Relaxed structures: P6/mmm TaB2(0001) on Fm-3m TaN(100)

6 cells of TaB2(0001) on 5 of TaN(100), with [11-20] along [011]; the film is strained by +0.7% and −3.1% in the plane and +1.2% along its normal. The learned potential PET-MAD placed the film on the substrate, for up to three pairs of terminations. DFT then relaxed up to 6 Å on each side of the interface, with the rest of the substrate held and the rest of the film rigid, and the same atoms of each slab alone.

The interface (48 B, 30 N and 54 Ta atoms), relaxed in r2SCAN+rVV10:
132
Lattice="3.1032 0 0 0 15.5158 0 0 0 40.32" pbc="T T F"
N 2.826 3.003 7.28
N 2.826 6.106 7.28
N 2.826 9.209 7.28
N 2.826 12.312 7.28
N 2.826 15.415 7.28
Ta 1.272 1.448 7.641
Ta 1.272 4.551 7.641
Ta 1.272 7.654 7.641
Ta 1.272 10.757 7.641
Ta 1.272 13.86 7.641
Ta 2.865 3.025 9.567
Ta 2.865 6.128 9.567
Ta 2.865 9.231 9.567
Ta 2.865 12.334 9.567
Ta 2.865 15.437 9.567
N 1.314 1.476 9.818
N 1.314 4.58 9.818
N 1.314 7.683 9.818
N 1.314 10.786 9.818
N 1.314 13.889 9.818
N 2.802 3.011 11.821
N 2.802 6.114 11.821
N 2.802 9.217 11.821
N 2.802 12.32 11.821
N 2.802 15.423 11.821
Ta 1.259 1.462 12.033
Ta 1.259 4.565 12.033
Ta 1.259 7.668 12.033
Ta 1.259 10.771 12.033
Ta 1.259 13.874 12.033
Ta 0.017 3.058 14.02
Ta 0.032 6.185 14.011
Ta 0.029 12.34 13.991
Ta 3.088 0.05 14.094
N 1.58 7.735 14.122
N 1.548 13.938 14.108
N 1.585 10.818 14.178
N 1.562 4.636 14.277
N 1.54 1.565 14.414
Ta 0.006 9.265 14.361
N 3.043 3.095 16.195
N 3.055 6.207 16.217
Ta 1.465 14.023 16.213
Ta 1.442 7.798 16.305
Ta 1.439 10.763 16.288
N 3.052 12.392 16.263
N 3.043 0.113 16.521
Ta 1.478 4.553 16.478
N 3.001 9.322 16.62
Ta 1.482 1.69 16.797
N 1.507 13.769 18.254
N 1.531 5.115 18.35
N 1.49 7.803 18.427
N 1.493 10.86 18.705
Ta 3.057 15.211 18.826
Ta 3.043 9.31 18.915
Ta 3.05 12.371 18.874
N 1.501 1.192 18.956
Ta 3.063 6.382 19.129
Ta 1.511 3.264 19.246
Ta 1.508 0.807 21.145
Ta 1.503 11.03 21.111
Ta 3.059 13.679 21.334
Ta 3.062 3.384 21.514
Ta 3.06 8.424 21.482
Ta 1.508 5.91 21.572
B 3.058 10.242 22.931
B 3.059 11.943 22.892
B 1.507 12.794 22.891
B 1.507 14.548 22.902
B 3.059 15.399 22.913
B 3.059 1.578 22.961
B 1.508 2.437 23.015
B 1.508 9.392 22.969
B 1.508 4.165 23.095
B 3.06 5.048 23.11
B 3.06 6.775 23.104
B 1.508 7.652 23.073
Ta 3.059 13.665 24.631
Ta 1.508 0.721 24.667
Ta 3.059 3.301 24.715
Ta 1.509 5.913 24.729
Ta 3.059 8.529 24.699
Ta 1.508 11.104 24.653
B 3.059 1.604 26.344
B 1.508 2.462 26.345
B 1.507 4.19 26.344
B 3.06 5.048 26.345
B 3.059 6.776 26.344
B 1.508 7.634 26.345
B 1.507 9.362 26.344
B 3.06 10.22 26.345
B 3.059 11.948 26.344
B 1.508 12.806 26.345
B 1.507 14.534 26.344
B 3.06 15.392 26.345
Ta 1.508 0.74 28.02
Ta 3.059 3.326 28.02
Ta 1.508 5.912 28.02
Ta 3.059 8.498 28.02
Ta 1.508 11.084 28.02
Ta 3.059 13.67 28.02
B 3.059 1.603 29.682
B 1.508 2.462 29.683
B 1.507 4.189 29.682
B 3.059 5.048 29.683
B 3.059 6.775 29.682
B 1.508 7.634 29.683
B 1.507 9.361 29.682
B 3.059 10.22 29.683
B 3.059 11.947 29.682
B 1.508 12.806 29.683
B 1.507 14.533 29.682
B 3.059 15.392 29.683
Ta 1.508 0.739 31.343
Ta 3.06 3.325 31.343
Ta 1.508 5.911 31.343
Ta 3.06 8.496 31.343
Ta 1.508 11.082 31.343
Ta 3.06 13.668 31.343
B 3.061 1.599 32.992
B 1.511 2.463 32.991
B 1.51 4.184 32.992
B 3.062 5.049 32.991
B 3.061 6.77 32.992
B 1.511 7.635 32.991
B 1.51 9.356 32.992
B 3.062 10.221 32.991
B 3.061 11.942 32.992
B 1.511 12.807 32.991
B 1.51 14.528 32.992
B 3.062 15.393 32.991

The strained slab of P6/mmm TaB2(0001) alone (48 B and 24 Ta atoms), relaxed in r2SCAN+rVV10:
72
Lattice="3.1032 0 0 0 15.5158 0 0 0 25.6" pbc="T T F"
Ta 1.52 0.751 7.061
Ta 3.071 3.337 7.061
Ta 1.52 5.923 7.061
Ta 3.071 8.509 7.061
Ta 1.52 11.095 7.061
Ta 3.071 13.681 7.061
B 3.071 1.615 8.585
B 1.52 2.474 8.585
B 1.52 4.201 8.585
B 3.071 5.06 8.585
B 3.071 6.787 8.585
B 1.52 7.646 8.585
B 1.52 9.372 8.585
B 3.071 10.232 8.585
B 3.071 11.959 8.585
B 1.52 12.818 8.585
B 1.52 14.544 8.585
B 3.071 15.404 8.585
Ta 1.52 0.751 10.254
Ta 3.071 3.337 10.254
Ta 1.52 5.923 10.254
Ta 3.071 8.509 10.254
Ta 1.52 11.095 10.254
Ta 3.071 13.681 10.254
B 3.071 1.616 11.929
B 1.52 2.473 11.93
B 1.519 4.202 11.929
B 3.072 5.059 11.93
B 3.071 6.787 11.929
B 1.52 7.645 11.93
B 1.519 9.373 11.929
B 3.072 10.231 11.93
B 3.071 11.96 11.929
B 1.52 12.817 11.93
B 1.519 14.545 11.929
B 3.072 15.403 11.93
Ta 1.52 0.751 13.605
Ta 3.071 3.337 13.605
Ta 1.52 5.923 13.605
Ta 3.071 8.509 13.605
Ta 1.52 11.095 13.605
Ta 3.071 13.681 13.605
B 3.071 1.615 15.267
B 1.52 2.474 15.267
B 1.519 4.201 15.267
B 3.071 5.059 15.267
B 3.071 6.787 15.267
B 1.52 7.646 15.267
B 1.519 9.373 15.267
B 3.071 10.232 15.267
B 3.071 11.959 15.267
B 1.52 12.817 15.267
B 1.519 14.544 15.267
B 3.071 15.403 15.267
Ta 1.52 0.75 16.928
Ta 3.072 3.336 16.928
Ta 1.52 5.922 16.928
Ta 3.072 8.508 16.928
Ta 1.52 11.094 16.928
Ta 3.072 13.68 16.928
B 3.073 1.61 18.576
B 1.522 2.475 18.575
B 1.522 4.196 18.576
B 3.074 5.061 18.575
B 3.073 6.782 18.576
B 1.522 7.647 18.575
B 1.522 9.368 18.576
B 3.074 10.233 18.575
B 3.073 11.954 18.576
B 1.522 12.819 18.575
B 1.522 14.54 18.576
B 3.074 15.405 18.575

The interface (48 B, 30 N and 54 Ta atoms), relaxed in r2SCAN+rVV10:
132
Lattice="3.1032 0 0 0 15.5158 0 0 0 40.32" pbc="T T F"
N 2.826 3.003 7.405
N 2.826 6.106 7.405
N 2.826 9.209 7.405
N 2.826 12.312 7.405
N 2.826 15.415 7.405
Ta 1.272 1.448 7.766
Ta 1.272 4.551 7.766
Ta 1.272 7.654 7.766
Ta 1.272 10.757 7.766
Ta 1.272 13.86 7.766
Ta 2.865 3.025 9.691
Ta 2.865 6.128 9.691
Ta 2.865 9.231 9.691
Ta 2.865 12.334 9.691
Ta 2.865 15.437 9.691
N 1.314 1.476 9.942
N 1.314 4.58 9.942
N 1.314 7.683 9.942
N 1.314 10.786 9.942
N 1.314 13.889 9.942
N 2.802 3.011 11.946
N 2.802 6.114 11.946
N 2.802 9.217 11.946
N 2.802 12.32 11.946
N 2.802 15.423 11.946
Ta 1.259 1.462 12.157
Ta 1.259 4.565 12.157
Ta 1.259 7.668 12.157
Ta 1.259 10.771 12.157
Ta 1.259 13.874 12.157
Ta 3.068 0.164 14.138
Ta 3.063 3.296 14.149
Ta 3.055 9.505 14.131
Ta 3.075 6.337 14.155
Ta 3.057 12.56 14.157
N 1.506 7.913 14.335
N 1.507 1.735 14.379
N 1.514 4.815 14.421
N 1.501 11.022 14.409
N 1.512 14.102 14.395
N 2.987 0.1 16.361
N 3.037 3.27 16.432
N 3.024 6.331 16.356
N 3.033 9.452 16.353
N 3.014 12.535 16.449
Ta 1.419 7.863 16.481
Ta 1.474 1.65 16.61
Ta 1.384 14.077 16.625
Ta 1.472 4.756 16.744
Ta 1.48 10.987 16.736
N 1.506 7.907 18.507
Ta 3.066 0.265 18.563
N 1.496 5.15 18.601
N 1.493 10.657 18.594
N 1.502 1.848 18.693
N 1.52 14.12 18.668
Ta 3.048 6.469 19.297
Ta 3.049 9.358 19.298
Ta 3.076 2.812 19.984
Ta 3.069 13.221 19.987
B 1.512 7.119 21.3
B 1.511 8.879 21.299
B 3.068 14.929 21.348
B 3.07 1.107 21.36
B 1.515 3.772 21.439
B 3.065 4.612 21.373
B 3.067 11.412 21.371
B 1.517 12.243 21.419
B 1.518 1.979 21.501
B 3.063 6.293 21.508
B 3.063 9.723 21.489
B 1.516 14.051 21.498
Ta 1.515 0.253 23.133
Ta 3.066 2.851 23.145
Ta 1.514 5.428 23.146
Ta 3.066 8.012 23.115
Ta 1.514 10.592 23.125
Ta 3.067 13.172 23.139
B 3.066 1.118 24.771
B 1.515 1.98 24.789
B 1.514 3.704 24.793
B 3.066 4.566 24.79
B 3.066 6.293 24.792
B 1.514 7.153 24.77
B 1.514 8.874 24.769
B 3.066 9.732 24.786
B 3.066 11.458 24.784
B 1.515 12.319 24.786
B 1.515 14.043 24.785
B 3.066 14.906 24.772
Ta 1.514 0.255 26.456
Ta 3.066 2.841 26.456
Ta 1.514 5.426 26.456
Ta 3.066 8.012 26.456
Ta 1.514 10.598 26.456
Ta 3.066 13.184 26.456
B 3.066 1.119 28.132
B 1.515 1.976 28.133
B 1.514 3.705 28.132
B 3.067 4.562 28.133
B 3.066 6.291 28.132
B 1.515 7.148 28.133
B 1.514 8.877 28.132
B 3.067 9.734 28.133
B 3.066 11.462 28.132
B 1.515 12.32 28.133
B 1.514 14.049 28.132
B 3.067 14.906 28.133
Ta 1.514 0.253 29.816
Ta 3.066 2.839 29.816
Ta 1.514 5.425 29.816
Ta 3.066 8.011 29.816
Ta 1.514 10.597 29.816
Ta 3.066 13.183 29.816
B 3.065 1.119 31.474
B 1.513 1.976 31.473
B 1.514 3.705 31.474
B 3.064 4.562 31.473
B 3.065 6.291 31.474
B 1.513 7.147 31.473
B 1.514 8.877 31.474
B 3.064 9.733 31.473
B 3.065 11.463 31.474
B 1.513 12.319 31.473
B 1.514 14.049 31.474
B 3.064 14.905 31.473
Ta 1.512 0.255 33.037
Ta 3.064 2.841 33.037
Ta 1.512 5.426 33.037
Ta 3.064 8.012 33.037
Ta 1.512 10.598 33.037
Ta 3.064 13.184 33.037

The strained slab of P6/mmm TaB2(0001) alone (48 B and 24 Ta atoms), relaxed in r2SCAN+rVV10:
72
Lattice="3.1032 0 0 0 15.5158 0 0 0 25.6" pbc="T T F"
B 2.897 1.249 7.036
B 1.345 2.106 7.036
B 1.345 3.835 7.036
B 2.897 4.692 7.036
B 2.897 6.421 7.036
B 1.345 7.278 7.036
B 1.345 9.007 7.036
B 2.897 9.864 7.036
B 2.897 11.593 7.036
B 1.345 12.45 7.036
B 1.345 14.179 7.036
B 2.897 15.036 7.036
Ta 1.345 0.385 8.7
Ta 2.897 2.971 8.7
Ta 1.345 5.557 8.7
Ta 2.897 8.143 8.7
Ta 1.345 10.729 8.7
Ta 2.897 13.315 8.7
B 2.897 1.249 10.329
B 1.345 2.106 10.329
B 1.345 3.835 10.329
B 2.897 4.692 10.329
B 2.897 6.421 10.329
B 1.345 7.278 10.329
B 1.345 9.007 10.329
B 2.897 9.864 10.329
B 2.897 11.593 10.329
B 1.345 12.45 10.329
B 1.345 14.179 10.329
B 2.897 15.036 10.329
Ta 1.345 0.385 11.994
Ta 2.897 2.971 11.994
Ta 1.345 5.557 11.994
Ta 2.897 8.143 11.994
Ta 1.345 10.729 11.994
Ta 2.897 13.315 11.994
B 2.897 1.249 13.67
B 1.346 2.107 13.671
B 1.345 3.835 13.67
B 2.897 4.692 13.671
B 2.897 6.421 13.67
B 1.346 7.278 13.671
B 1.345 9.007 13.67
B 2.897 9.864 13.671
B 2.897 11.593 13.67
B 1.346 12.45 13.671
B 1.345 14.179 13.67
B 2.897 15.036 13.671
Ta 1.345 0.384 15.354
Ta 2.897 2.97 15.354
Ta 1.345 5.556 15.354
Ta 2.897 8.141 15.354
Ta 1.345 10.727 15.354
Ta 2.897 13.313 15.354
B 2.896 1.249 17.012
B 1.344 2.106 17.011
B 1.344 3.835 17.012
B 2.895 4.692 17.011
B 2.896 6.421 17.012
B 1.344 7.278 17.011
B 1.344 9.007 17.012
B 2.895 9.864 17.011
B 2.896 11.593 17.012
B 1.344 12.45 17.011
B 1.344 14.179 17.012
B 2.895 15.036 17.011
Ta 1.343 0.385 18.575
Ta 2.895 2.971 18.575
Ta 1.343 5.557 18.575
Ta 2.895 8.143 18.575
Ta 1.343 10.729 18.575
Ta 2.895 13.315 18.575
